Relaxed structures from a DFT study of Si on Ga's site at the threading edge (a-type) dislocation in GaN (P63mc)

They can include metastable forms and reference structures, such as a clean host or a free molecule. Learned potentials proposed many of the starting structures, and made any amorphous part.

The defect in the dipole's cell (Ga339N340Si, charge +1), relaxed in r2SCAN:
680
Lattice="27.1054 0 -0.0001 1.511 27.6512 -0.0001 0 0 10.3674" pbc="T T T"
Ga 26.248 1.752 -0.001
Ga 2.555 1.935 -0.001
Ga 9.427 1.947 -0.001
Ga 4.121 4.736 0
Ga 7.867 4.754 0.001
Ga 17.974 9.807 0
Ga 21.074 9.773 -0.001
Ga 14.911 9.945 0
Ga 24.165 9.851 0
Ga 27.194 10.045 0
Ga 11.896 10.133 0.001
Ga 19.519 12.544 0.001
Ga 22.58 12.565 0.001
Ga 16.497 12.694 0
Ga 25.588 12.765 -0.001
Ga 13.502 12.898 0.001
Ga 1.443 13.058 -0.001
Ga 10.527 13.127 0.003
Ga 4.452 13.269 0.001
Ga 7.514 13.287 0.002
Ga 18.053 15.423 -0.001
Ga 24.018 15.467 -0.001
Ga 15.081 15.666 0.001
Ga 26.978 15.768 0.001
Ga 12.083 15.864 0.005
Ga 2.893 15.974 0.005
Ga 9.045 16.018 0.005
Ga 5.971 16.059 0.004
Ga 16.735 18.418 0.005
Ga 25.325 18.479 0.005
Ga 13.704 18.607 0.005
Ga 1.267 18.685 0.006
Ga 10.628 18.747 0.002
Ga 4.373 18.795 0.002
Ga 7.507 18.836 0.004
Ga 18.851 21.112 0.002
Ga 23.208 21.134 0.001
Ga 15.576 21.288 0
Ga 26.499 21.334 0
Ga 2.656 21.491 0.001
Ga 5.91 21.549 0
Ga 9.101 21.534 -0.001
Ga 12.338 21.45 0
Ga 21.031 23.7 0.006
Ga 17.528 23.896 0.005
Ga 24.543 23.915 0.005
Ga 14.146 24.077 0.002
Ga 27.946 24.101 0.002
Ga 4.197 24.239 -0.001
Ga 10.809 24.223 -0.001
Ga 19.346 26.493 -0.001
Ga 22.719 26.495 -0.001
Ga 15.941 26.661 0.002
Ga 26.139 26.665 0.002
Ga 2.443 26.84 0.001
Ga 12.553 26.836 0.001
Ga 5.834 26.995 0
Ga 9.177 26.993 0
N 17.976 9.816 1.945
N 21.078 9.779 1.944
N 24.171 9.859 1.943
N 14.905 9.957 1.947
N 27.212 10.056 1.942
N 11.876 10.152 1.946
N 3.037 10.383 1.925
N 8.942 10.425 1.926
N 5.989 10.657 1.902
N 19.525 12.562 1.936
N 22.574 12.583 1.935
N 16.502 12.708 1.941
N 25.584 12.778 1.939
N 13.506 12.921 1.946
N 1.438 13.072 1.938
N 10.528 13.15 1.942
N 4.444 13.308 1.933
N 7.527 13.327 1.934
N 21.037 15.294 1.919
N 18.045 15.431 1.932
N 24.023 15.474 1.93
N 15.08 15.689 1.945
N 26.977 15.786 1.942
N 12.082 15.886 1.946
N 2.891 15.996 1.943
N 5.984 16.103 1.945
N 9.044 16.064 1.946
N 19.572 18.111 1.91
N 22.487 18.128 1.909
N 16.69 18.443 1.941
N 25.366 18.5 1.94
N 13.678 18.625 1.948
N 1.29 18.699 1.946
N 4.387 18.804 1.946
N 10.617 18.761 1.946
N 18.583 21.154 1.931
N 23.469 21.175 1.93
N 19.521 1.529 1.963
N 16.19 1.585 1.964
N 22.86 1.571 1.964
N 12.812 1.741 1.964
N 26.256 1.72 1.964
N 2.562 1.907 1.967
N 9.42 1.922 1.967
N 5.995 2.084 1.974
N 17.88 4.277 1.958
N 21.165 4.262 1.958
N 24.475 4.332 1.959
N 14.583 4.37 1.96
N 0.733 4.494 1.962
N 11.24 4.535 1.964
N 4.169 4.707 1.972
N 7.817 4.726 1.973
N 19.524 7.008 1.952
N 22.735 7.029 1.952
N 16.321 7.074 1.953
N 25.957 7.144 1.953
N 13.119 7.215 1.955
N 2.094 7.363 1.952
N 9.891 7.416 1.953
N 5.212 7.8 1.951
N 6.781 7.811 1.952
N 7.508 18.973 2.003
N 15.479 21.3 1.951
N 26.591 21.341 1.951
N 12.281 21.445 1.956
N 2.712 21.481 1.956
N 6.04 21.474 2.008
N 8.973 21.463 2.008
N 21.03 23.637 1.982
N 17.508 23.883 1.97
N 24.562 23.898 1.969
N 14.126 24.056 1.964
N 27.966 24.075 1.963
N 4.223 24.193 1.963
N 10.784 24.181 1.963
N 7.507 24.266 1.959
N 19.349 26.459 1.97
N 22.715 26.458 1.97
N 15.935 26.633 1.966
N 26.146 26.632 1.966
N 2.453 26.801 1.965
N 12.544 26.802 1.965
N 5.833 26.962 1.967
N 9.178 26.962 1.967
Ga 19.914 19.936 2.495
Ga 22.142 19.952 2.494
Ga 17.85 0.673 2.591
Ga 21.193 0.672 2.591
Ga 14.47 0.826 2.592
Ga 24.587 0.822 2.592
Ga 0.892 0.995 2.593
Ga 11.081 0.999 2.593
Ga 4.308 1.172 2.591
Ga 7.681 1.174 2.591
Ga 16.216 3.437 2.59
Ga 19.52 3.38 2.59
Ga 22.831 3.421 2.59
Ga 12.879 3.586 2.591
Ga 26.188 3.563 2.591
Ga 2.483 3.751 2.596
Ga 9.498 3.769 2.596
Ga 5.995 3.968 2.596
Ga 17.908 6.122 2.591
Ga 21.135 6.106 2.59
Ga 14.684 6.216 2.591
Ga 24.375 6.175 2.59
Ga 0.53 6.333 2.59
Ga 11.449 6.378 2.59
Ga 3.819 6.533 2.591
Ga 8.175 6.555 2.593
Ga 19.52 8.848 2.593
Ga 16.401 8.916 2.594
Ga 22.65 8.868 2.593
Ga 25.758 8.98 2.594
Ga 13.323 9.059 2.595
Ga 1.702 9.189 2.596
Ga 10.291 9.249 2.597
Ga 4.611 9.556 2.59
Ga 7.378 9.572 2.59
Ga 17.979 11.648 2.593
Ga 21.058 11.607 2.592
Ga 24.132 11.69 2.592
Ga 14.945 11.8 2.594
Ga 27.153 11.897 2.592
Ga 11.944 12.002 2.594
Ga 3.01 12.203 2.592
Ga 8.973 12.244 2.595
Ga 5.989 12.41 2.594
Ga 19.512 14.377 2.589
Ga 22.574 14.398 2.589
Ga 16.499 14.539 2.591
Ga 25.582 14.607 2.59
Ga 13.524 14.766 2.593
Ga 1.438 14.899 2.593
Ga 10.524 14.979 2.596
Ga 4.452 15.109 2.597
Ga 7.507 15.124 2.602
Ga 21.036 17.09 2.574
Ga 18.058 17.249 2.587
Ga 24.013 17.29 2.586
Ga 15.131 17.533 2.593
Ga 26.936 17.62 2.593
Ga 12.119 17.716 2.596
Ga 2.856 17.812 2.598
Ga 5.944 17.909 2.607
Ga 9.059 17.873 2.607
Ga 16.979 20.264 2.588
Ga 25.084 20.314 2.588
Ga 1.125 20.519 2.59
Ga 13.849 20.454 2.589
Ga 4.318 20.612 2.602
Si 7.505 20.646 2.595
Ga 10.681 20.571 2.602
Ga 19.158 22.912 2.593
Ga 22.906 22.93 2.593
Ga 15.761 23.119 2.587
Ga 26.318 23.156 2.588
Ga 2.566 23.309 2.594
Ga 12.429 23.277 2.594
Ga 5.888 23.384 2.601
Ga 9.121 23.373 2.601
Ga 21.031 25.544 2.589
Ga 17.598 25.718 2.592
Ga 24.473 25.73 2.592
Ga 14.204 25.894 2.592
Ga 27.887 25.909 2.592
Ga 10.829 26.043 2.591
Ga 4.175 26.053 2.591
Ga 7.506 26.119 2.593
N 7.503 20.652 4.385
N 17.911 6.126 4.544
N 21.129 6.112 4.544
N 14.708 6.216 4.544
N 24.35 6.18 4.543
N 0.449 6.323 4.54
N 11.533 6.365 4.541
N 3.563 6.491 4.521
N 8.437 6.511 4.522
N 19.516 8.842 4.537
N 16.402 8.906 4.537
N 22.644 8.862 4.536
N 13.34 9.043 4.537
N 25.743 8.969 4.534
N 1.664 9.169 4.531
N 10.332 9.225 4.534
N 4.54 9.542 4.502
N 7.453 9.559 4.503
N 17.968 11.632 4.532
N 21.057 11.595 4.531
N 24.141 11.674 4.53
N 14.937 11.784 4.535
N 27.16 11.883 4.532
N 11.941 11.982 4.537
N 3.006 12.197 4.524
N 8.978 12.239 4.527
N 5.99 12.376 4.514
N 19.499 14.35 4.521
N 22.589 14.371 4.52
N 16.492 14.528 4.53
N 25.592 14.598 4.528
N 13.515 14.749 4.538
N 1.446 14.892 4.532
N 10.519 14.965 4.536
N 4.456 15.09 4.53
N 7.5 15.11 4.535
N 21.038 17.014 4.491
N 18.082 17.246 4.516
N 23.992 17.289 4.515
N 15.145 17.52 4.538
N 26.923 17.612 4.535
N 12.116 17.711 4.543
N 2.859 17.809 4.54
N 5.948 17.892 4.541
N 9.049 17.854 4.541
N 20.245 19.858 4.542
N 21.815 19.869 4.542
N 17.129 20.252 4.545
N 24.938 20.306 4.544
N 13.898 20.453 4.549
N 28.184 20.522 4.548
N 4.299 20.631 4.547
N 10.698 20.587 4.548
N 17.845 0.696 4.558
N 21.196 0.697 4.558
N 14.469 0.849 4.556
N 24.587 0.85 4.555
N 0.89 1.024 4.557
N 11.082 1.023 4.557
N 4.314 1.201 4.562
N 7.675 1.2 4.562
N 19.519 3.395 4.551
N 22.83 3.44 4.551
N 16.216 3.453 4.552
N 12.887 3.6 4.552
N 26.179 3.582 4.552
N 2.471 3.764 4.56
N 9.511 3.779 4.56
N 5.996 4.025 4.573
N 19.206 22.939 4.565
N 22.86 22.958 4.564
N 15.78 23.129 4.557
N 26.3 23.17 4.556
N 2.56 23.327 4.556
N 12.434 23.29 4.557
N 5.868 23.396 4.552
N 9.138 23.382 4.553
N 21.031 25.577 4.566
N 17.602 25.739 4.56
N 24.469 25.754 4.559
N 14.205 25.916 4.557
N 27.886 25.936 4.557
N 4.174 26.083 4.557
N 7.505 26.129 4.557
N 10.829 26.069 4.557
Ga 4.885 7.717 5.086
Ga 7.111 7.732 5.087
Ga 16.189 1.613 5.182
Ga 19.52 1.554 5.182
Ga 22.86 1.603 5.182
Ga 12.819 1.768 5.182
Ga 26.248 1.753 5.182
Ga 2.555 1.935 5.183
Ga 9.427 1.947 5.183
Ga 5.995 2.123 5.18
Ga 17.881 4.292 5.18
Ga 21.162 4.28 5.18
Ga 14.592 4.385 5.179
Ga 24.466 4.353 5.179
Ga 0.71 4.509 5.177
Ga 11.263 4.546 5.177
Ga 4.121 4.736 5.184
Ga 7.867 4.754 5.184
Ga 19.522 7.013 5.18
Ga 22.72 7.035 5.18
Ga 16.334 7.075 5.18
Ga 25.911 7.146 5.178
Ga 13.167 7.211 5.178
Ga 1.946 7.353 5.179
Ga 10.043 7.402 5.18
Ga 17.974 9.807 5.184
Ga 21.074 9.773 5.183
Ga 14.911 9.945 5.184
Ga 24.165 9.851 5.184
Ga 27.194 10.045 5.184
Ga 11.896 10.132 5.184
Ga 3.012 10.377 5.179
Ga 8.969 10.417 5.181
Ga 5.99 10.576 5.169
Ga 19.519 12.544 5.184
Ga 22.58 12.565 5.184
Ga 16.497 12.694 5.184
Ga 25.588 12.765 5.183
Ga 13.503 12.897 5.185
Ga 1.443 13.058 5.183
Ga 10.527 13.126 5.186
Ga 4.451 13.268 5.185
Ga 7.514 13.286 5.187
Ga 21.038 15.257 5.182
Ga 18.054 15.423 5.183
Ga 24.018 15.467 5.183
Ga 15.081 15.665 5.185
Ga 26.978 15.768 5.184
Ga 12.083 15.863 5.189
Ga 2.892 15.973 5.189
Ga 9.048 16.013 5.195
Ga 5.968 16.054 5.194
Ga 19.648 18.094 5.18
Ga 22.414 18.111 5.18
Ga 16.736 18.418 5.188
Ga 25.324 18.479 5.188
Ga 13.705 18.607 5.19
Ga 1.266 18.684 5.19
Ga 10.63 18.744 5.199
Ga 4.37 18.793 5.199
Ga 7.507 18.807 5.171
Ga 18.852 21.112 5.185
Ga 23.207 21.134 5.184
Ga 15.577 21.288 5.184
Ga 26.497 21.334 5.184
Ga 12.344 21.45 5.19
Ga 2.649 21.491 5.19
Ga 9.127 21.546 5.165
Ga 5.883 21.562 5.165
Ga 21.031 23.7 5.189
Ga 17.528 23.897 5.189
Ga 24.543 23.915 5.189
Ga 14.147 24.078 5.186
Ga 27.945 24.102 5.186
Ga 4.193 24.244 5.189
Ga 10.812 24.228 5.189
Ga 7.506 24.292 5.194
Ga 19.346 26.493 5.183
Ga 22.719 26.495 5.183
Ga 15.941 26.662 5.185
Ga 26.139 26.666 5.186
Ga 2.442 26.841 5.185
Ga 12.554 26.837 5.185
Ga 5.833 26.996 5.184
Ga 9.177 26.994 5.184
N 19.521 1.53 7.147
N 16.19 1.586 7.148
N 22.859 1.572 7.148
N 12.815 1.744 7.148
N 26.253 1.723 7.147
N 17.881 4.277 7.142
N 21.165 4.263 7.142
N 24.474 4.333 7.143
N 14.584 4.371 7.144
N 0.732 4.494 7.146
N 11.241 4.535 7.147
N 19.524 7.009 7.136
N 22.734 7.03 7.136
N 16.321 7.074 7.137
N 25.956 7.144 7.137
N 13.119 7.214 7.139
N 2.094 7.362 7.135
N 9.892 7.415 7.137
N 5.212 7.799 7.135
N 6.781 7.809 7.136
N 17.976 9.816 7.129
N 21.078 9.779 7.127
N 24.171 9.859 7.127
N 14.905 9.957 7.131
N 11.877 10.149 7.13
N 27.212 10.056 7.126
N 3.036 10.38 7.108
N 8.943 10.423 7.11
N 5.989 10.654 7.085
N 19.526 12.561 7.119
N 22.573 12.583 7.119
N 16.502 12.707 7.125
N 25.583 12.777 7.122
N 13.508 12.919 7.13
N 1.437 13.07 7.122
N 10.531 13.143 7.125
N 4.44 13.3 7.116
N 7.526 13.32 7.117
N 21.037 15.294 7.102
N 18.046 15.431 7.115
N 24.023 15.474 7.114
N 15.082 15.688 7.129
N 26.975 15.786 7.125
N 12.085 15.884 7.13
N 2.888 15.994 7.127
N 9.056 16.041 7.133
N 5.972 16.079 7.132
N 19.572 18.111 7.093
N 22.487 18.128 7.093
N 16.691 18.442 7.125
N 25.365 18.499 7.124
N 13.682 18.624 7.131
N 1.287 18.698 7.13
N 4.385 18.805 7.14
N 7.51 18.835 7.109
N 10.62 18.761 7.141
N 18.586 21.154 7.114
N 23.467 21.175 7.113
N 15.487 21.3 7.135
N 26.583 21.342 7.134
N 12.308 21.447 7.142
N 2.686 21.482 7.142
N 5.91 21.546 7.113
N 9.103 21.532 7.113
N 14.133 24.06 7.147
N 27.959 24.079 7.147
N 4.205 24.217 7.149
N 10.802 24.205 7.149
N 15.937 26.635 7.15
N 26.143 26.634 7.15
N 2.447 26.809 7.148
N 12.55 26.81 7.149
N 2.562 1.908 7.151
N 9.42 1.924 7.151
N 5.995 2.086 7.157
N 4.169 4.707 7.155
N 7.817 4.727 7.156
N 21.03 23.638 7.166
N 17.511 23.884 7.154
N 24.559 23.899 7.153
N 7.507 24.266 7.153
N 19.349 26.46 7.154
N 22.715 26.459 7.154
N 5.832 26.965 7.151
N 9.179 26.965 7.151
Ga 19.915 19.935 7.678
Ga 22.141 19.952 7.677
Ga 17.85 0.674 7.774
Ga 21.192 0.672 7.774
Ga 14.471 0.827 7.776
Ga 24.586 0.824 7.776
Ga 0.889 1 7.777
Ga 11.084 1.004 7.777
Ga 4.308 1.174 7.775
Ga 7.68 1.175 7.774
Ga 16.216 3.438 7.774
Ga 19.52 3.38 7.774
Ga 22.831 3.422 7.774
Ga 12.88 3.588 7.775
Ga 26.186 3.564 7.775
Ga 2.483 3.752 7.779
Ga 9.499 3.77 7.779
Ga 5.995 3.969 7.78
Ga 17.908 6.122 7.775
Ga 21.135 6.106 7.774
Ga 14.685 6.217 7.774
Ga 24.374 6.176 7.774
Ga 0.529 6.333 7.773
Ga 11.449 6.378 7.774
Ga 3.819 6.533 7.775
Ga 8.175 6.555 7.777
Ga 19.52 8.848 7.776
Ga 16.402 8.916 7.778
Ga 22.65 8.868 7.776
Ga 25.757 8.98 7.778
Ga 13.324 9.058 7.779
Ga 1.701 9.188 7.78
Ga 10.291 9.248 7.781
Ga 4.611 9.555 7.773
Ga 7.378 9.571 7.774
Ga 17.979 11.648 7.777
Ga 21.057 11.607 7.775
Ga 24.131 11.69 7.776
Ga 14.946 11.799 7.777
Ga 27.151 11.896 7.775
Ga 11.946 11.999 7.777
Ga 3.007 12.199 7.776
Ga 8.973 12.241 7.778
Ga 5.988 12.407 7.778
Ga 19.512 14.377 7.773
Ga 22.574 14.398 7.773
Ga 16.5 14.538 7.775
Ga 25.581 14.606 7.774
Ga 13.526 14.765 7.777
Ga 1.436 14.898 7.777
Ga 10.53 14.97 7.781
Ga 4.445 15.1 7.782
Ga 7.507 15.119 7.783
Ga 21.036 17.09 7.758
Ga 18.058 17.248 7.77
Ga 24.012 17.289 7.77
Ga 15.132 17.532 7.776
Ga 26.934 17.619 7.777
Ga 12.119 17.717 7.779
Ga 2.856 17.812 7.781
Ga 5.955 17.895 7.78
Ga 9.049 17.86 7.78
Ga 16.983 20.263 7.772
Ga 25.081 20.313 7.772
Ga 13.859 20.453 7.774
Ga 28.221 20.519 7.774
Ga 4.311 20.632 7.775
Ga 10.688 20.591 7.774
Ga 7.504 20.652 7.763
Ga 19.159 22.912 7.777
Ga 22.905 22.93 7.777
Ga 15.764 23.12 7.771
Ga 26.315 23.157 7.771
Ga 2.56 23.313 7.775
Ga 12.435 23.281 7.774
Ga 5.866 23.381 7.773
Ga 9.143 23.369 7.773
Ga 21.031 25.545 7.773
Ga 17.599 25.719 7.775
Ga 24.472 25.731 7.775
Ga 14.206 25.897 7.776
Ga 27.885 25.912 7.776
Ga 4.169 26.063 7.776
Ga 7.506 26.118 7.776
Ga 10.836 26.053 7.776
N 17.845 0.696 9.742
N 21.196 0.697 9.742
N 14.469 0.849 9.74
N 24.587 0.85 9.739
N 0.89 1.024 9.741
N 11.082 1.023 9.742
N 4.314 1.2 9.746
N 7.675 1.2 9.746
N 19.519 3.395 9.735
N 22.83 3.44 9.735
N 16.216 3.453 9.736
N 12.887 3.6 9.736
N 26.18 3.582 9.736
N 2.471 3.764 9.743
N 9.511 3.778 9.744
N 17.911 6.126 9.728
N 21.129 6.112 9.728
N 14.708 6.216 9.727
N 24.35 6.18 9.726
N 0.449 6.323 9.724
N 11.533 6.365 9.725
N 3.563 6.491 9.705
N 8.437 6.511 9.706
N 19.516 8.842 9.721
N 16.402 8.906 9.721
N 22.644 8.862 9.72
N 13.34 9.043 9.721
N 25.743 8.969 9.718
N 1.664 9.169 9.715
N 10.332 9.225 9.718
N 4.54 9.542 9.686
N 7.453 9.559 9.687
N 17.968 11.632 9.716
N 21.057 11.595 9.715
N 24.141 11.674 9.714
N 14.937 11.784 9.719
N 27.16 11.883 9.716
N 11.94 11.982 9.722
N 3.006 12.197 9.708
N 8.978 12.239 9.711
N 5.99 12.376 9.698
N 19.499 14.35 9.705
N 22.589 14.371 9.704
N 16.491 14.528 9.714
N 25.592 14.598 9.712
N 13.514 14.75 9.722
N 1.447 14.892 9.716
N 10.519 14.966 9.723
N 4.457 15.091 9.717
N 7.5 15.109 9.717
N 21.038 17.014 9.675
N 18.082 17.246 9.699
N 23.992 17.29 9.699
N 15.145 17.52 9.722
N 26.923 17.613 9.72
N 12.116 17.712 9.726
N 2.859 17.809 9.723
N 5.96 17.898 9.735
N 9.037 17.861 9.736
N 20.245 19.858 9.727
N 21.815 19.87 9.726
N 17.129 20.252 9.73
N 24.938 20.306 9.729
N 13.896 20.453 9.735
N 28.186 20.523 9.734
N 4.311 20.64 9.742
N 10.686 20.596 9.743
N 7.503 20.654 9.713
N 19.206 22.939 9.749
N 22.86 22.958 9.748
N 15.78 23.129 9.741
N 26.3 23.17 9.74
N 2.559 23.328 9.739
N 12.435 23.291 9.74
N 5.868 23.382 9.746
N 9.14 23.368 9.747
N 21.031 25.577 9.75
N 17.602 25.739 9.743
N 24.469 25.754 9.743
N 14.205 25.916 9.741
N 27.886 25.936 9.741
N 4.175 26.082 9.743
N 7.505 26.128 9.74
N 10.829 26.068 9.744
N 5.996 4.024 9.756
Ga 4.885 7.716 10.27
Ga 7.111 7.732 10.271
Ga 16.188 1.613 10.366
Ga 19.52 1.554 10.365
Ga 22.86 1.602 10.366
Ga 12.819 1.768 10.366
Ga 5.995 2.122 10.364
Ga 17.881 4.292 10.364
Ga 21.162 4.28 10.364
Ga 14.591 4.385 10.363
Ga 24.466 4.353 10.363
Ga 0.711 4.509 10.361
Ga 11.263 4.546 10.361
Ga 19.522 7.013 10.364
Ga 22.72 7.035 10.363
Ga 16.334 7.075 10.364
Ga 25.911 7.146 10.362
Ga 13.167 7.211 10.362
Ga 1.946 7.353 10.362
Ga 10.043 7.402 10.363
Ga 3.012 10.377 10.363
Ga 8.969 10.417 10.364
Ga 5.99 10.576 10.352
Ga 21.038 15.257 10.366
Ga 19.648 18.094 10.364
Ga 22.414 18.111 10.364
Ga 7.506 24.289 10.364
